Relaxed structures from a DFT study of Al(CH3CH(CH2)CH3)2(EtCp) adsorbed on Al/Co-terminated CoAl(110)

They can include metastable forms and reference structures, such as a clean host or a free molecule. Learned potentials proposed many of the starting structures, and made any amorphous part.

A slab (Al57C15Co56H27), relaxed in rev-vdW-DF2 with the first 56 atoms held:
155
Lattice="13.9062 0 0 -4.6354 11.472 0 0 0 25" pbc="T T F"
Al 0 0 6
Al 6.953 0 6
Co 4.635 0.819 6
Co 11.589 0.819 6
Al 2.318 1.639 6
Al 9.271 1.639 6
Co 0 2.458 6
Co 6.953 2.458 6
Al 4.635 3.278 6
Al 11.589 3.278 6
Co 2.318 4.097 6
Co 9.271 4.097 6
Al 0 4.917 6
Al 6.953 4.917 6
Co -2.318 5.736 6
Co 4.635 5.736 6
Al 2.318 6.555 6
Al 9.271 6.555 6
Co 0 7.375 6
Co 6.953 7.375 6
Al -2.318 8.194 6
Al 4.635 8.194 6
Co 2.318 9.014 6
Co 9.271 9.014 6
Al 0 9.833 6
Al 6.953 9.833 6
Co -2.318 10.653 6
Co 4.635 10.653 6
Al 3.477 0 8.007
Al 10.43 0 8.007
Co 1.159 0.819 8.007
Co 8.112 0.819 8.007
Al 5.794 1.639 8.007
Al 12.747 1.639 8.007
Co 3.477 2.458 8.007
Co 10.43 2.458 8.007
Al 1.159 3.278 8.007
Al 8.112 3.278 8.007
Co -1.159 4.097 8.007
Co 5.794 4.097 8.007
Al 3.477 4.917 8.007
Al 10.43 4.917 8.007
Co 1.159 5.736 8.007
Co 8.112 5.736 8.007
Al -1.159 6.555 8.007
Al 5.794 6.555 8.007
Co 3.477 7.375 8.007
Co 10.43 7.375 8.007
Al 1.159 8.194 8.007
Al 8.112 8.194 8.007
Co -1.159 9.014 8.007
Co 5.794 9.014 8.007
Al -3.477 9.833 8.007
Al 3.477 9.833 8.007
Co 1.159 10.653 8.007
Co 8.112 10.653 8.007
Co 4.629 0.831 10
Co 11.59 0.826 9.99
Al 2.317 1.638 10.015
Al 9.296 1.644 10.046
Co -0.006 2.465 9.993
Co 6.954 2.472 10.02
Al 4.639 3.283 10.036
Al 11.586 3.272 10.038
Co 2.32 4.093 9.982
Co 9.268 4.09 10.033
Al -0.001 4.922 10.015
Co -2.316 5.731 9.994
Co 4.645 5.724 9.997
Al 2.314 6.565 9.997
Al 9.269 6.552 10.041
Co 6.968 7.35 10.007
Co -0.001 7.379 9.987
Al -2.315 8.199 10.006
Al 4.63 8.205 10
Co 2.308 9.021 9.988
Co 9.277 9.006 9.987
Al -0.004 9.836 10.019
Al 6.954 9.828 9.998
Co -2.318 10.655 9.991
Co 4.629 10.662 9.976
Al -4.633 11.464 10.012
Al 2.305 11.464 9.989
Al 6.946 4.908 10.059
Co 1.157 0.821 11.934
Co 8.102 0.775 11.927
Co 1.171 5.761 11.922
Co 3.456 7.396 11.916
Co 10.46 7.406 11.939
Co -1.171 9.019 11.942
Co 5.803 9.015 11.915
Co 8.094 10.638 11.928
Co 1.166 10.66 11.937
Co 3.468 2.457 11.964
Co -1.164 4.112 11.964
Al 3.447 4.951 12.042
Al 5.753 6.599 12.044
Al 5.826 1.632 12.073
Al 12.77 1.592 12.081
Co 10.531 2.47 12.136
Al 8.146 3.236 12.106
Al 1.156 3.286 12.06
Co 5.765 4.107 12.112
Al 10.424 4.941 12.053
Co 8.081 5.685 12.085
Al -1.145 6.584 12.094
Al 1.152 8.21 12.134
Al 8.121 8.198 12.079
Al 3.489 9.83 12.116
Al -3.487 9.85 12.138
Al 5.783 11.45 12.067
Al -1.16 11.46 12.11
H -0.965 4.324 13.856
C 5.909 5.104 13.948
C 7.195 5.873 13.94
H 3.438 2.518 13.958
C 8.276 4.912 13.999
Al 8.375 1.483 14.084
C 6.2 3.691 14.113
C 10.889 2.327 14.189
C 7.7 3.54 14.345
H 5.023 5.554 14.41
H 10.603 1.301 14.504
H 9.209 5.194 14.497
H 7.254 6.836 14.456
H 13.001 1.919 14.553
H 10.158 3.025 14.652
H 4.975 10.08 14.748
H 2.296 10.185 14.781
H 5.611 1.745 14.86
C 3.832 2.937 14.922
C -1.232 4.007 14.902
C 12.201 2.569 14.973
C 5.341 2.809 15.011
H 3.479 3.977 14.998
H 11.901 4.711 15.253
H 7.892 3.389 15.431
H -0.311 4.173 15.484
H 3.341 2.346 15.711
C 2.401 10.115 15.878
C 4.929 10.088 15.851
C 8.307 0.83 15.979
H 5.648 3.036 16.053
H 2.397 9.046 16.144
H 4.943 9.036 16.181
H 5.85 10.569 16.218
H 1.504 10.579 16.32
H 7.387 1.29 16.389
C 12.032 2.153 16.442
C 3.678 10.81 16.355
H 11.751 1.093 16.526
H 9.139 1.347 16.492
H 11.245 2.753 16.93
H 12.967 2.303 17.004
H 3.691 10.745 17.461

A slab (Al57C15Co56H27), relaxed in rev-vdW-DF2 with the first 56 atoms held:
155
Lattice="13.9062 0 0 -4.6354 11.472 0 0 0 25" pbc="T T F"
Al 0 0 6
Al 6.953 0 6
Co 4.635 0.819 6
Co 11.589 0.819 6
Al 2.318 1.639 6
Al 9.271 1.639 6
Co 0 2.458 6
Co 6.953 2.458 6
Al 4.635 3.278 6
Al 11.589 3.278 6
Co 2.318 4.097 6
Co 9.271 4.097 6
Al 0 4.917 6
Al 6.953 4.917 6
Co -2.318 5.736 6
Co 4.635 5.736 6
Al 2.318 6.555 6
Al 9.271 6.555 6
Co 0 7.375 6
Co 6.953 7.375 6
Al -2.318 8.194 6
Al 4.635 8.194 6
Co 2.318 9.014 6
Co 9.271 9.014 6
Al 0 9.833 6
Al 6.953 9.833 6
Co -2.318 10.653 6
Co 4.635 10.653 6
Al 3.477 0 8.007
Al 10.43 0 8.007
Co 1.159 0.819 8.007
Co 8.112 0.819 8.007
Al 5.794 1.639 8.007
Al 12.747 1.639 8.007
Co 3.477 2.458 8.007
Co 10.43 2.458 8.007
Al 1.159 3.278 8.007
Al 8.112 3.278 8.007
Co -1.159 4.097 8.007
Co 5.794 4.097 8.007
Al 3.477 4.917 8.007
Al 10.43 4.917 8.007
Co 1.159 5.736 8.007
Co 8.112 5.736 8.007
Al -1.159 6.555 8.007
Al 5.794 6.555 8.007
Co 3.477 7.375 8.007
Co 10.43 7.375 8.007
Al 1.159 8.194 8.007
Al 8.112 8.194 8.007
Co -1.159 9.014 8.007
Co 5.794 9.014 8.007
Al -3.477 9.833 8.007
Al 3.477 9.833 8.007
Co 1.159 10.653 8.007
Co 8.112 10.653 8.007
Al 6.962 0.005 9.996
Co 4.628 0.832 9.995
Co 11.591 0.821 9.991
Al 2.32 1.641 10.029
Al 9.275 1.642 10.011
Co -0.002 2.458 9.991
Co 6.96 2.461 9.979
Al 4.633 3.267 10.045
Al 11.583 3.275 10.006
Co 9.27 4.1 9.992
Al -0.002 4.92 10.041
Al 6.955 4.918 9.991
Co 4.62 5.746 10.026
Co 11.583 5.728 9.988
Al 9.267 6.554 10.018
Co 0.007 7.356 10.005
Co 6.951 7.377 9.991
Al -2.326 8.189 9.999
Al 4.639 8.198 10.033
Co 2.332 9.003 10.003
Co 9.269 9.01 9.991
Al -0.004 9.83 9.994
Al 6.959 9.836 10.006
Co -2.331 10.654 9.979
Co 4.648 10.656 9.98
Al 9.265 11.47 10.018
Co 2.325 4.103 10.052
Al 2.321 6.562 10.058
Co 1.15 0.812 11.94
Co 8.126 0.817 11.929
Co 10.432 2.466 11.937
Co -1.208 4.077 11.941
Co 5.828 4.088 11.939
Co 8.084 5.719 11.93
Co 10.434 7.379 11.936
Co -1.186 8.991 11.914
Co 5.83 9.042 11.933
Co 8.104 10.641 11.942
Co 1.172 10.668 11.904
Al 1.119 8.243 12.04
Al -1.134 11.388 12.025
Al 10.437 0.017 12.138
Al 5.837 1.633 12.069
Al 12.736 1.624 12.132
Co 3.452 2.402 12.089
Al 1.115 3.299 12.052
Al 8.123 3.264 12.137
Al 3.507 4.915 12.124
Al 10.4 4.924 12.136
Co 1.181 5.781 12.085
Al -1.188 6.541 12.078
Al 5.79 6.555 12.085
Co 3.466 7.418 12.084
Al 8.12 8.182 12.128
Al -3.489 9.824 12.124
Al 3.498 9.868 12.057
H 2.921 1.513 13.559
C 1.355 6.761 13.93
C 1.776 5.377 14.007
C 3.721 6.745 14.018
C 2.58 7.637 13.988
Al 4.677 3.652 14.104
C 3.271 5.324 14.28
C 3.468 2.05 14.435
H 0.438 7.095 14.426
H 1.13 4.66 14.518
H 4.63 7.092 14.521
H 1.085 0.588 14.562
H 1.759 9.573 14.56
H 3.511 9.427 14.741
H 4.174 1.256 14.755
H 6.672 6.306 14.818
C 2.56 8.876 14.869
H 1.621 2.929 15.159
H 7.023 3.525 15.197
H 3.429 5.073 15.352
C 1.53 0.833 15.546
C 2.325 2.14 15.475
C 6.021 3.751 15.603
H 8.036 5.727 15.773
C 6.993 6.078 15.847
H -2.452 11.464 15.833
H 5.75 2.876 16.225
H 0.705 0.896 16.273
C 2.382 8.504 16.348
H 6.989 7.016 16.426
C 6.117 5.004 16.494
H 1.43 7.98 16.518
H 5.106 5.436 16.646
H 3.198 7.847 16.69
C 2.861 2.51 16.862
H 3.37 3.485 16.87
H 2.386 9.408 16.973
H 3.587 1.755 17.209
H 2.042 2.55 17.596
H 7.665 4.21 17.801
C 6.66 4.654 17.886
H 6.011 3.924 18.394
H 6.736 5.548 18.525

A slab (Al57C15Co56H27), relaxed in rev-vdW-DF2 with the first 56 atoms held:
155
Lattice="13.9062 0 0 -4.6354 11.472 0 0 0 25" pbc="T T F"
Al 0 0 6
Al 6.953 0 6
Co 4.635 0.819 6
Co 11.589 0.819 6
Al 2.318 1.639 6
Al 9.271 1.639 6
Co 0 2.458 6
Co 6.953 2.458 6
Al 4.635 3.278 6
Al 11.589 3.278 6
Co 2.318 4.097 6
Co 9.271 4.097 6
Al 0 4.917 6
Al 6.953 4.917 6
Co -2.318 5.736 6
Co 4.635 5.736 6
Al 2.318 6.555 6
Al 9.271 6.555 6
Co 0 7.375 6
Co 6.953 7.375 6
Al -2.318 8.194 6
Al 4.635 8.194 6
Co 2.318 9.014 6
Co 9.271 9.014 6
Al 0 9.833 6
Al 6.953 9.833 6
Co -2.318 10.653 6
Co 4.635 10.653 6
Al 3.477 0 8.007
Al 10.43 0 8.007
Co 1.159 0.819 8.007
Co 8.112 0.819 8.007
Al 5.794 1.639 8.007
Al 12.747 1.639 8.007
Co 3.477 2.458 8.007
Co 10.43 2.458 8.007
Al 1.159 3.278 8.007
Al 8.112 3.278 8.007
Co -1.159 4.097 8.007
Co 5.794 4.097 8.007
Al 3.477 4.917 8.007
Al 10.43 4.917 8.007
Co 1.159 5.736 8.007
Co 8.112 5.736 8.007
Al -1.159 6.555 8.007
Al 5.794 6.555 8.007
Co 3.477 7.375 8.007
Co 10.43 7.375 8.007
Al 1.159 8.194 8.007
Al 8.112 8.194 8.007
Co -1.159 9.014 8.007
Co 5.794 9.014 8.007
Al -3.477 9.833 8.007
Al 3.477 9.833 8.007
Co 1.159 10.653 8.007
Co 8.112 10.653 8.007
Al 6.962 0.005 9.996
Co 4.628 0.832 9.995
Co 11.591 0.821 9.991
Al 2.321 1.641 10.029
Al 9.275 1.642 10.011
Co -0.002 2.458 9.991
Co 6.96 2.461 9.979
Al 4.633 3.267 10.044
Al 11.583 3.275 10.007
Co 9.27 4.1 9.992
Al -0.002 4.92 10.041
Al 6.956 4.919 9.99
Co 4.62 5.747 10.025
Co 11.583 5.728 9.988
Al 9.268 6.555 10.017
Co 0.007 7.356 10.005
Co 6.951 7.378 9.991
Al -2.326 8.19 9.999
Al 4.638 8.198 10.033
Co 2.332 9.003 10.004
Co 9.269 9.011 9.991
Al -0.004 9.831 9.995
Al 6.959 9.836 10.007
Co -2.331 10.655 9.98
Co 4.648 10.656 9.98
Al 9.265 11.471 10.018
Co 2.325 4.103 10.052
Al 2.321 6.562 10.058
Co 1.15 0.813 11.943
Co 8.127 0.817 11.929
Co 10.431 2.466 11.937
Co -1.208 4.078 11.941
Co 5.828 4.089 11.936
Co 8.085 5.72 11.929
Co 10.434 7.38 11.936
Co -1.186 8.992 11.914
Co 5.83 9.042 11.934
Co 8.104 10.641 11.942
Co 1.171 10.669 11.904
Al 1.119 8.243 12.04
Al -1.135 11.391 12.027
Al 10.437 0.017 12.138
Al 5.838 1.634 12.068
Al 12.736 1.625 12.131
Co 3.456 2.404 12.086
Al 1.117 3.298 12.053
Al 8.122 3.265 12.137
Al 3.508 4.914 12.126
Al 10.4 4.924 12.136
Co 1.18 5.78 12.082
Al -1.188 6.542 12.078
Al 5.789 6.555 12.083
Co 3.464 7.417 12.086
Al 8.12 8.183 12.126
Al -3.489 9.825 12.124
Al 3.498 9.868 12.058
H 2.953 1.536 13.566
C 1.348 6.753 13.929
C 1.773 5.37 14.004
C 3.714 6.745 14.021
C 2.57 7.633 13.989
Al 4.7 3.669 14.108
C 3.268 5.322 14.28
C 3.507 2.059 14.445
H 0.429 7.083 14.425
H 1.089 0.651 14.539
H 1.129 4.65 14.513
H 4.622 7.093 14.524
H 1.745 9.569 14.56
H 4.213 1.258 14.749
H 3.497 9.424 14.744
H 6.707 6.351 14.767
C 2.546 8.872 14.87
H 1.688 2.959 15.217
H 7.049 3.595 15.198
H 3.425 5.066 15.352
C 1.546 0.852 15.528
C 2.373 2.14 15.496
C 6.045 3.817 15.604
H 8.059 5.796 15.755
C 7.014 6.149 15.806
H -2.456 11.457 15.781
H 5.788 2.952 16.245
H 0.726 0.91 16.262
C 2.367 8.498 16.348
H 7.003 7.101 16.36
C 6.13 5.09 16.467
H 1.415 7.974 16.517
H 5.117 5.526 16.595
H 3.182 7.841 16.691
C 2.934 2.447 16.888
H 3.46 3.414 16.924
H 2.37 9.401 16.975
H 3.651 1.668 17.196
H 2.126 2.474 17.635
H 7.66 4.331 17.814
C 6.652 4.775 17.874
H 5.998 4.056 18.39
H 6.718 5.684 18.493

A slab (Al57C15Co56H27), relaxed in rev-vdW-DF2 with the first 56 atoms held:
155
Lattice="13.9062 0 0 -4.6354 11.472 0 0 0 25" pbc="T T F"
Al 0 0 6
Al 6.953 0 6
Co 4.635 0.819 6
Co 11.589 0.819 6
Al 2.318 1.639 6
Al 9.271 1.639 6
Co 0 2.458 6
Co 6.953 2.458 6
Al 4.635 3.278 6
Al 11.589 3.278 6
Co 2.318 4.097 6
Co 9.271 4.097 6
Al 0 4.917 6
Al 6.953 4.917 6
Co -2.318 5.736 6
Co 4.635 5.736 6
Al 2.318 6.555 6
Al 9.271 6.555 6
Co 0 7.375 6
Co 6.953 7.375 6
Al -2.318 8.194 6
Al 4.635 8.194 6
Co 2.318 9.014 6
Co 9.271 9.014 6
Al 0 9.833 6
Al 6.953 9.833 6
Co -2.318 10.653 6
Co 4.635 10.653 6
Al 3.477 0 8.007
Al 10.43 0 8.007
Co 1.159 0.819 8.007
Co 8.112 0.819 8.007
Al 5.794 1.639 8.007
Al 12.747 1.639 8.007
Co 3.477 2.458 8.007
Co 10.43 2.458 8.007
Al 1.159 3.278 8.007
Al 8.112 3.278 8.007
Co -1.159 4.097 8.007
Co 5.794 4.097 8.007
Al 3.477 4.917 8.007
Al 10.43 4.917 8.007
Co 1.159 5.736 8.007
Co 8.112 5.736 8.007
Al -1.159 6.555 8.007
Al 5.794 6.555 8.007
Co 3.477 7.375 8.007
Co 10.43 7.375 8.007
Al 1.159 8.194 8.007
Al 8.112 8.194 8.007
Co -1.159 9.014 8.007
Co 5.794 9.014 8.007
Al -3.477 9.833 8.007
Al 3.477 9.833 8.007
Co 1.159 10.653 8.007
Co 8.112 10.653 8.007
Al 6.959 0.003 9.99
Al 13.896 0.003 10.01
Co 4.641 0.821 9.968
Co 11.585 0.817 9.994
Al 2.316 1.643 9.995
Al 9.272 1.637 10.019
Co -0.009 2.46 9.983
Co 6.962 2.453 9.99
Al 4.645 3.272 9.997
Al 11.584 3.274 10.007
Co 2.306 4.116 10.001
Co 9.274 4.096 9.995
Al 0.001 4.917 10.039
Al 6.962 4.913 10.005
Co -2.318 5.734 9.991
Co 4.633 5.752 10.001
Al 9.27 6.55 10.016
Co 6.957 7.378 9.984
Al -2.317 8.197 10.027
Al 4.637 8.194 10.034
Co 2.321 8.995 10.028
Co 9.266 9.006 9.984
Al -0.012 9.833 10.035
Al 6.953 9.833 10.006
Co -2.32 10.647 9.998
Co 4.637 10.648 9.993
Al 2.322 6.558 10.06
Co 0.009 7.378 10.054
Co 1.169 0.825 11.922
Co 8.092 0.807 11.931
Co 3.476 2.46 11.905
Co 10.44 2.461 11.938
Co -1.192 4.06 11.939
Co 5.816 4.084 11.916
Co 8.112 5.72 11.942
Co 10.422 7.366 11.938
Co 5.821 9.032 11.936
Co 8.088 10.647 11.936
Co 1.157 10.687 11.926
Al 3.52 4.879 12.039
Co -1.207 9.018 12.041
Al 3.495 0.042 12.054
Al 10.416 0.012 12.132
Al 5.786 1.642 12.136
Al 12.75 1.616 12.137
Al 1.145 3.257 12.06
Al 8.118 3.261 12.139
Al 10.418 4.911 12.141
Co 1.2 5.73 12.082
Al -1.161 6.521 12.066
Al 5.831 6.548 12.068
Co 3.499 7.352 12.08
Al 8.114 8.182 12.128
Al 3.464 9.837 12.093
Al -3.535 9.863 12.053
Al 1.152 8.236 12.151
H -1.953 9.012 13.761
C 3.369 6.389 13.933
C 2.124 5.539 13.975
C 1.004 6.461 13.99
C 2.982 7.78 14.029
Al 0.557 9.874 14.18
C 1.494 7.868 14.274
H 4.283 6.021 14.412
H 0.087 6.14 14.491
H 3.638 8.497 14.533
H -1.841 10.601 14.534
H 2.88 3.584 14.572
C -1.397 9.587 14.6
H 1.134 3.792 14.747
C 2.103 4.309 14.872
H 4.088 1.118 15.071
H 9.926 8.552 15.145
H 2.394 11.457 15.101
H -1.964 6.888 15.205
H 1.285 8.11 15.338
H 5.555 2.077 15.357
C 1.612 10.849 15.593
H -3.784 10.184 15.827
C 4.795 1.446 15.851
C -1.974 8.95 15.891
C -3.495 9.129 15.952
C -1.619 7.477 16.073
H -0.538 7.323 16.195
H 2.158 10.077 16.175
C 2.293 4.69 16.347
H 3.268 5.171 16.515
C 5.458 0.268 16.568
H 4.24 2.084 16.558
H 1.508 5.386 16.681
H -1.529 9.516 16.733
H 10.002 8.771 16.91
H 2.246 3.794 16.982
H -2.116 7.064 16.965
H 0.021 11.135 17.034
H 7.172 1.402 17.282
C 6.359 0.784 17.697
H 2.184 11.425 18.251
H 5.795 1.403 18.414

A slab (Al57C15Co56H27), relaxed in rev-vdW-DF2 with the first 56 atoms held:
155
Lattice="13.9062 0 0 -4.6354 11.472 0 0 0 25" pbc="T T F"
Al 0 0 6
Al 6.953 0 6
Co 4.635 0.819 6
Co 11.589 0.819 6
Al 2.318 1.639 6
Al 9.271 1.639 6
Co 0 2.458 6
Co 6.953 2.458 6
Al 4.635 3.278 6
Al 11.589 3.278 6
Co 2.318 4.097 6
Co 9.271 4.097 6
Al 0 4.917 6
Al 6.953 4.917 6
Co -2.318 5.736 6
Co 4.635 5.736 6
Al 2.318 6.555 6
Al 9.271 6.555 6
Co 0 7.375 6
Co 6.953 7.375 6
Al -2.318 8.194 6
Al 4.635 8.194 6
Co 2.318 9.014 6
Co 9.271 9.014 6
Al 0 9.833 6
Al 6.953 9.833 6
Co -2.318 10.653 6
Co 4.635 10.653 6
Al 3.477 0 8.007
Al 10.43 0 8.007
Co 1.159 0.819 8.007
Co 8.112 0.819 8.007
Al 5.794 1.639 8.007
Al 12.747 1.639 8.007
Co 3.477 2.458 8.007
Co 10.43 2.458 8.007
Al 1.159 3.278 8.007
Al 8.112 3.278 8.007
Co -1.159 4.097 8.007
Co 5.794 4.097 8.007
Al 3.477 4.917 8.007
Al 10.43 4.917 8.007
Co 1.159 5.736 8.007
Co 8.112 5.736 8.007
Al -1.159 6.555 8.007
Al 5.794 6.555 8.007
Co 3.477 7.375 8.007
Co 10.43 7.375 8.007
Al 1.159 8.194 8.007
Al 8.112 8.194 8.007
Co -1.159 9.014 8.007
Co 5.794 9.014 8.007
Al -3.477 9.833 8.007
Al 3.477 9.833 8.007
Co 1.159 10.653 8.007
Co 8.112 10.653 8.007
Al 0.005 0.002 10.009
Al 6.956 0.001 10.032
Co 4.634 0.819 9.992
Co 11.595 0.822 9.97
Al 2.314 1.636 10.008
Al 9.265 1.627 10.032
Co -0.001 2.463 9.994
Al 4.634 3.279 10.042
Al 11.596 3.284 9.988
Co 2.313 4.09 9.988
Co 9.254 4.11 10.021
Al -0.004 4.915 10.026
Co -2.319 5.738 9.995
Co 4.641 5.716 10.005
Al 2.309 6.551 10.001
Al 9.273 6.559 10.033
Co -0.001 7.37 9.993
Co 6.965 7.365 10.002
Al -2.31 8.197 10.008
Al 4.63 8.193 9.996
Co 2.304 9.016 9.981
Co 9.284 9.016 9.98
Al -0.005 9.831 10.018
Al 6.962 9.838 9.995
Co -2.315 10.653 9.992
Co 4.628 10.664 9.995
Co 6.96 2.464 10.052
Al 6.955 4.923 10.057
Co 1.158 0.827 11.936
Co 3.432 2.438 11.943
Co 10.458 2.451 11.906
Co 1.168 5.743 11.941
Co 3.45 7.356 11.916
Co 10.465 7.401 11.934
Co -1.165 9.002 11.944
Co 5.803 9.034 11.904
Co 1.148 10.645 11.945
Co 8.128 10.648 11.927
Co -1.192 4.075 11.951
Al 5.753 6.603 12.039
Al 3.493 9.764 12.038
Al 10.479 0.001 12.063
Co 8.107 0.774 12.075
Al 5.76 1.65 12.06
Al 12.75 1.616 12.117
Al 1.134 3.284 12.132
Al 8.146 3.275 12.129
Co 5.82 4.131 12.084
Al 3.453 4.904 12.081
Al 10.419 4.915 12.084
Co 8.09 5.785 12.082
Al -1.15 6.542 12.133
Al 1.147 8.188 12.13
Al 8.133 8.231 12.054
Al -3.468 9.849 12.139
Al -1.171 11.458 12.136
H 3.096 11.464 13.623
C 5.97 5.086 13.934
C 6.434 3.716 14.006
C 8.335 5.14 14.015
C 7.168 5.998 13.982
Al 9.442 2.118 14.109
H 12.257 3.537 14.27
C 7.931 3.709 14.281
H 5.045 5.393 14.433
C 8.308 0.488 14.506
H 5.812 2.973 14.51
H 9.233 5.52 14.512
H 6.307 7.924 14.539
H 1.265 10.528 14.626
H 8.059 7.809 14.732
H 4.385 11.147 14.76
C 7.118 7.242 14.857
H 6.509 1.351 15.366
H -0.237 1.839 15.399
C 12.07 3.327 15.356
H 8.098 3.452 15.353
H 11.316 1.293 15.467
C 10.912 2.326 15.474
C 7.205 0.524 15.591
H 10.808 5.098 15.613
C 1.75 10.702 15.605
H 0.298 3.488 15.806
H -1.363 5.404 15.843
H 2.397 9.833 15.814
C -0.528 2.766 15.919
C 11.74 4.668 16.01
C 6.936 6.875 16.336
H 0.954 10.732 16.366
H 10.434 2.439 16.467
H 5.988 6.342 16.503
H 7.756 6.23 16.688
C 7.817 0.785 16.97
H 8.329 1.757 17.019
H -0.634 2.531 16.991
H 6.925 7.782 16.957
H 11.61 4.546 17.099
H 8.559 0.007 17.217
H 7.041 0.771 17.751
